Relaxed structures from a DFT study of the reaction O-H* + O-SiH2(NEt2)* → (O)2SiH2* + HNEt2 (later ligand exchange; following O-H* + SiH2(NEt2)2 → O-SiH2(NEt2)* + HNEt2; the grafted Si is bonded to one O of the surface) on amorphous SiO2 with 4.1 OH per nm²

They can include metastable forms and reference structures, such as a clean host or a free molecule. Learned potentials proposed many of the starting structures, and made any amorphous part.

A slab (H12O60Si30), relaxed in r2SCAN+rVV10 with the first 34 atoms held:
102
Lattice="12.0481 0 0 -0.1842 12.0409 0 0 0 27.5" pbc="T T F"
H 6.495 8.504 6
H 1.397 2.37 6.221
H 5.891 4.253 6.189
H 11.44 11.547 6.236
O 0.269 11.59 6.618
O 0.771 2.226 6.933
O 8.161 3.645 7.092
H 10.634 4.226 7.212
Si 6.606 3.958 7.436
Si 6.571 8.685 7.449
Si 0.771 0.764 7.654
O 7.192 10.182 7.744
H 2.94 4.14 7.884
Si 9.444 3.98 8.027
O 5.941 2.668 8.148
O 7.549 7.546 8.092
O 5.076 8.57 8.086
O 2.237 0.405 8.21
O 6.488 5.182 8.481
O 9.145 0.083 8.704
O 11.695 0.874 8.784
O 9.067 5.368 8.81
O 3.884 10.753 8.875
O 9.703 2.679 8.951
Si 7.654 6.183 8.968
Si 7.948 10.878 9
Si 3.326 0.06 9.346
Si 10.2 1.178 9.301
Si 4.285 9.267 9.312
O 8.806 9.659 9.647
O 2.968 8.441 9.835
O 6.863 11.426 10.101
O 5.329 9.28 10.562
O 2.308 11.819 10.685
Si 3.011 4.295 9.331
O 3.004 5.891 9.463
O 4.472 1.165 9.662
Si 5.364 2.518 9.67
O 4.384 3.751 9.986
O 1.808 3.584 10.154
O 7.32 6.42 10.534
Si 2.846 7.02 10.576
O 6.523 2.628 10.82
O 10.344 1.09 10.902
Si 9.202 9.472 11.213
O 1.407 6.789 11.288
O 11.732 3.268 11.549
O 10.691 9.989 11.489
O 4.137 7.028 11.574
Si 1.301 3.309 11.672
O 9 7.962 11.714
Si 7.108 11.488 11.703
O 9.045 3.179 11.773
Si 10.455 2.359 11.913
Si 4.959 8.401 11.91
O 7.955 0.862 12.046
Si 7.613 2.438 12.009
Si 7.654 7.087 11.962
Si 2.012 0.281 12.142
O 8.19 10.368 12.103
O 1.953 1.913 12.219
O 0.333 11.785 12.365
O 6.408 8.003 12.488
O 1.693 4.57 12.64
O 5.864 11.313 12.722
Si 1.173 6.116 12.756
Si 11.446 10.557 12.799
O 3.967 9.255 12.851
O 7.933 6.052 13.164
O 0.261 9.307 13.337
O 2.761 11.617 13.269
O 10.717 1.818 13.403
O 11.71 6.152 13.35
O 7.164 2.758 13.539
O 1.973 7.161 13.725
O 10.387 11.192 13.88
Si 3.364 10.27 13.959
Si 1.176 8.44 14.369
Si 5.949 11.268 14.371
Si 10.341 0.671 14.466
H 8.014 10.413 14.478
Si 8.229 6.47 14.721
O 8.779 0.901 14.821
O 9.706 7.138 14.762
O 6.242 0.726 14.937
Si 7.43 1.809 14.854
Si 11.212 6.573 14.868
O 2.282 9.492 14.889
O 7.139 10.265 14.855
O 4.571 10.678 14.937
H 7.062 8.387 15.14
O 7.126 7.444 15.359
O 0.139 7.77 15.418
O 8.265 5.122 15.615
O 11.294 0.92 15.745
O 11.332 5.324 15.882
H 10.548 4.783 16.005
O 7.413 2.721 16.171
H 5.825 4.718 16.254
H 11.36 0.252 16.428
Si 7.207 4.293 16.548
H 7.567 4.456 17.967

A slab (H12O60Si30), relaxed in r2SCAN+rVV10 with the first 34 atoms held:
102
Lattice="12.0481 0 0 -0.1842 12.0409 0 0 0 27.5" pbc="T T F"
H 6.495 8.504 6
H 1.397 2.37 6.221
H 5.891 4.253 6.189
H 11.44 11.547 6.236
O 0.269 11.59 6.618
O 0.771 2.226 6.933
O 8.161 3.645 7.092
H 10.634 4.226 7.212
Si 6.606 3.958 7.436
Si 6.571 8.685 7.449
Si 0.771 0.764 7.654
O 7.192 10.182 7.744
H 2.94 4.14 7.884
Si 9.444 3.98 8.027
O 5.941 2.668 8.148
O 7.549 7.546 8.092
O 5.076 8.57 8.086
O 2.237 0.405 8.21
O 6.488 5.182 8.481
O 9.145 0.083 8.704
O 11.695 0.874 8.784
O 9.067 5.368 8.81
O 3.884 10.753 8.875
O 9.703 2.679 8.951
Si 7.654 6.183 8.968
Si 7.948 10.878 9
Si 3.326 0.06 9.346
Si 10.2 1.178 9.301
Si 4.285 9.267 9.312
O 8.806 9.659 9.647
O 2.968 8.441 9.835
O 6.863 11.426 10.101
O 5.329 9.28 10.562
O 2.308 11.819 10.685
Si 3.026 4.302 9.332
O 3.04 5.897 9.466
O 4.476 1.16 9.66
Si 5.366 2.51 9.662
O 4.392 3.742 9.994
O 1.814 3.611 10.159
O 7.313 6.456 10.521
Si 2.856 7.024 10.579
O 6.564 2.614 10.768
O 10.335 1.067 10.899
Si 9.184 9.475 11.222
O 1.409 6.785 11.27
O 11.742 3.245 11.535
O 10.655 10.03 11.505
O 4.131 7.043 11.594
Si 1.311 3.321 11.674
O 9.004 7.964 11.739
Si 7.086 11.49 11.708
O 9.074 3.156 11.828
Si 10.491 2.312 11.918
Si 4.968 8.409 11.928
Si 7.609 2.42 11.987
Si 7.658 7.083 11.965
Si 2 0.292 12.136
O 7.968 0.854 12.055
O 8.137 10.34 12.109
O 1.973 1.928 12.212
O 0.304 11.836 12.341
O 6.408 7.973 12.518
O 1.667 4.587 12.65
Si 1.15 6.14 12.744
O 5.836 11.364 12.721
Si 11.408 10.625 12.808
O 3.997 9.273 12.879
O 7.953 5.945 13.054
O 11.675 6.183 13.311
O 0.242 9.386 13.344
O 2.73 11.614 13.262
O 10.753 1.807 13.414
O 7.079 2.807 13.465
H 9.384 3.887 13.558
O 1.92 7.201 13.718
O 10.336 11.264 13.868
Si 3.363 10.291 13.973
H 7.849 10.19 14.247
O 9.41 4.263 14.449
Si 1.134 8.491 14.366
Si 5.936 11.348 14.381
Si 10.275 0.712 14.51
Si 8.587 5.674 14.519
Si 7.351 1.946 14.848
O 6.203 0.82 14.929
O 8.753 1.127 14.868
Si 11.274 6.519 14.888
O 9.677 6.817 14.906
O 2.278 9.5 14.89
O 7.16 10.425 14.876
O 4.546 10.766 14.946
O 0.062 7.83 15.39
H 11.258 4.472 15.64
O 7.447 5.585 15.644
O 11.2 0.767 15.83
O 11.708 5.296 15.855
H 5.197 4.493 16
O 7.224 2.952 16.089
Si 6.605 4.429 16.437
H 10.934 1.324 16.562
H 6.762 4.643 17.885
